Relaxed structures: P63/mmc Re(0001) on Fm-3m BaS(100)

15 cells of Re(0001) on 5 of BaS(100), with [25-70] along [01-3]; the film is strained by +3.9% and −0.1% in the plane and −1.2% along its normal. The learned potential PET-MAD placed the film on the substrate, for up to three pairs of terminations. DFT then relaxed up to 6 Å on each side of the interface, with the rest of the substrate held and the rest of the film rigid, and the same atoms of each slab alone.

The interface (Ba30Re90S30), relaxed in r2SCAN+rVV10:
150
Lattice="4.517 9.034 0 -9.034 4.517 0 0 0 43.2" pbc="T T F"
Ba -2.255 2.259 6.8
S -9.032 4.519 6.806
S -4.515 4.519 6.806
S 0.002 4.519 6.806
Ba -6.772 6.776 6.8
Ba -2.255 6.776 6.8
Ba 2.262 6.776 6.8
S -4.515 9.036 6.806
S 0.002 9.036 6.806
Ba -2.255 11.293 6.8
S -2.257 2.264 9.932
Ba -9.03 4.521 9.94
Ba -4.513 4.521 9.94
Ba 0.004 4.521 9.94
S -6.774 6.781 9.932
S -2.257 6.781 9.932
S 2.26 6.781 9.932
Ba -4.513 9.038 9.94
Ba 0.004 9.038 9.94
S -2.257 11.298 9.932
S 0 0 13.148
Ba -2.259 2.259 13.148
S -4.517 4.517 13.148
S 0 4.517 13.148
Ba -6.775 6.776 13.148
Ba -2.259 6.776 13.148
Ba 2.259 6.776 13.148
S -4.517 9.034 13.148
S 0 9.034 13.148
Ba -2.258 11.293 13.148
Ba 0 0 16.342
S -2.259 2.259 16.342
Ba -4.517 4.517 16.342
Ba 0 4.517 16.342
S -6.775 6.776 16.342
S -2.259 6.776 16.342
S 2.259 6.776 16.342
Ba -4.517 9.034 16.342
Ba 0 9.034 16.342
S -2.258 11.293 16.342
Ba -2.241 2.242 19.515
S -9.026 4.519 19.539
S -4.488 4.487 19.48
S -0.05 4.522 19.512
Ba -2.257 6.785 19.538
S -4.465 9.042 19.522
S -0.017 9.067 19.52
Ba -2.261 11.309 19.511
Ba -6.783 6.792 19.567
Ba 2.27 6.777 19.578
Ba -4.557 4.613 22.628
Ba 0.094 4.551 22.698
S -6.833 6.769 22.659
S 2.365 6.824 22.679
Ba 0.053 8.94 22.705
Ba -4.619 9.031 22.709
Ba -8.993 4.532 22.765
S -2.323 6.796 23.213
S -2.252 2.258 23.429
S -2.087 11.355 23.418
Re -7.037 6.691 25.37
Re 2.831 6.964 25.376
Re -0.767 2.755 25.502
Re -3.406 3.343 25.512
Re -6.164 3.922 25.524
Re -1.641 5.55 25.502
Re -2.527 8.152 25.514
Re 1.972 9.757 25.494
Re -0.798 10.327 25.549
Re -3.455 10.896 25.509
Re -8.862 4.554 25.626
Re 1.089 4.871 25.595
Re -4.328 6.081 25.574
Re 0.197 7.597 25.612
Re -5.247 8.784 25.607
Re -1.041 1.194 27.597
Re 0.798 3.252 27.579
Re -1.926 3.883 27.576
Re -4.643 4.476 27.593
Re -7.335 5.108 27.585
Re 2.592 5.416 27.6
Re -0.134 5.973 27.627
Re -2.822 6.588 27.601
Re -5.57 7.167 27.589
Re 1.709 8.093 27.582
Re -1.026 8.706 27.614
Re -3.722 9.289 27.61
Re 0.78 10.802 27.593
Re -1.948 11.41 27.596
Re -4.663 11.984 27.594
Re -0.725 2.769 29.882
Re -3.438 3.38 29.888
Re -6.149 3.973 29.893
Re -8.854 4.574 29.871
Re 1.081 4.875 29.881
Re -1.628 5.476 29.892
Re -4.335 6.084 29.887
Re -7.052 6.684 29.897
Re 2.885 6.988 29.903
Re 0.176 7.593 29.889
Re -2.538 8.195 29.895
Re -5.245 8.783 29.881
Re 1.984 9.7 29.888
Re -0.722 10.305 29.892
Re -3.439 10.905 29.894
Re -0.999 1.175 32.007
Re 0.808 3.283 32.007
Re -1.902 3.885 32.007
Re -4.613 4.488 32.007
Re -7.323 5.09 32.007
Re 2.615 5.391 32.007
Re -0.096 5.993 32.007
Re -2.806 6.596 32.007
Re -5.516 7.198 32.007
Re 1.711 8.101 32.007
Re -0.999 8.703 32.007
Re -3.709 9.306 32.007
Re 0.808 10.811 32.007
Re -1.903 11.414 32.007
Re -4.613 12.016 32.007
Re -0.715 2.776 34.253
Re -3.426 3.378 34.253
Re -6.136 3.98 34.253
Re -8.846 4.582 34.253
Re 1.091 4.884 34.253
Re -1.619 5.486 34.253
Re -4.329 6.088 34.253
Re -7.039 6.69 34.253
Re 2.898 6.992 34.253
Re 0.188 7.594 34.253
Re -2.522 8.196 34.253
Re -5.232 8.798 34.253
Re 1.995 9.702 34.253
Re -0.715 10.304 34.253
Re -3.426 10.906 34.253
Re -0.991 1.179 36.325
Re 0.816 3.287 36.325
Re -1.895 3.89 36.325
Re -4.605 4.492 36.325
Re -7.315 5.094 36.325
Re 2.622 5.395 36.325
Re -0.088 5.998 36.325
Re -2.798 6.6 36.325
Re -5.508 7.202 36.325
Re 1.719 8.105 36.325
Re -0.991 8.708 36.325
Re -3.701 9.31 36.325
Re 0.815 10.816 36.325
Re -1.895 11.418 36.325
Re -4.605 12.02 36.325

The strained slab of P63/mmc Re(0001) alone (Re90), relaxed in r2SCAN+rVV10:
90
Lattice="4.517 9.034 0 -9.034 4.517 0 0 0 24" pbc="T T F"
Re -0.745 2.769 6.625
Re -3.455 3.371 6.625
Re -6.165 3.974 6.625
Re -8.876 4.576 6.625
Re 1.062 4.877 6.625
Re -1.648 5.479 6.625
Re -4.359 6.082 6.625
Re -7.069 6.684 6.625
Re 2.869 6.985 6.625
Re 0.158 7.587 6.625
Re -2.552 8.19 6.625
Re -5.262 8.792 6.625
Re 1.965 9.695 6.625
Re -0.745 10.298 6.625
Re -3.455 10.9 6.625
Re -1.036 1.166 8.674
Re 0.771 3.274 8.674
Re -1.939 3.876 8.674
Re -4.649 4.479 8.674
Re -7.36 5.081 8.674
Re 2.578 5.382 8.674
Re -0.132 5.984 8.674
Re -2.843 6.587 8.674
Re -5.553 7.189 8.674
Re 1.674 8.092 8.674
Re -1.036 8.694 8.674
Re -3.746 9.297 8.674
Re 0.771 10.803 8.674
Re -1.939 11.405 8.674
Re -4.649 12.007 8.674
Re -0.733 2.773 10.965
Re -3.443 3.375 10.965
Re -6.153 3.977 10.965
Re -8.863 4.58 10.965
Re 1.074 4.881 10.965
Re -1.636 5.483 10.965
Re -4.346 6.085 10.965
Re -7.056 6.688 10.965
Re 2.881 6.989 10.965
Re 0.171 7.591 10.965
Re -2.539 8.193 10.965
Re -5.25 8.795 10.965
Re 1.978 9.699 10.965
Re -0.733 10.301 10.965
Re -3.443 10.903 10.965
Re -1.007 1.176 13.084
Re 0.8 3.284 13.084
Re -1.91 3.886 13.084
Re -4.62 4.488 13.084
Re -7.331 5.091 13.084
Re 2.607 5.392 13.084
Re -0.103 5.994 13.084
Re -2.814 6.596 13.084
Re -5.524 7.199 13.084
Re 1.703 8.102 13.084
Re -1.007 8.704 13.084
Re -3.717 9.306 13.084
Re 0.8 10.812 13.084
Re -1.91 11.414 13.084
Re -4.62 12.017 13.084
Re -0.723 2.776 15.329
Re -3.433 3.379 15.329
Re -6.144 3.981 15.329
Re -8.854 4.583 15.329
Re 1.084 4.884 15.329
Re -1.627 5.487 15.329
Re -4.337 6.089 15.329
Re -7.047 6.691 15.329
Re 2.89 6.992 15.329
Re 0.18 7.595 15.329
Re -2.53 8.197 15.329
Re -5.24 8.799 15.329
Re 1.987 9.703 15.329
Re -0.723 10.305 15.329
Re -3.433 10.907 15.329
Re -0.999 1.18 17.401
Re 0.808 3.288 17.401
Re -1.903 3.89 17.401
Re -4.613 4.493 17.401
Re -7.323 5.095 17.401
Re 2.615 5.396 17.401
Re -0.096 5.998 17.401
Re -2.806 6.601 17.401
Re -5.516 7.203 17.401
Re 1.711 8.106 17.401
Re -0.999 8.709 17.401
Re -3.709 9.311 17.401
Re 0.808 10.816 17.401
Re -1.903 11.419 17.401
Re -4.613 12.021 17.401
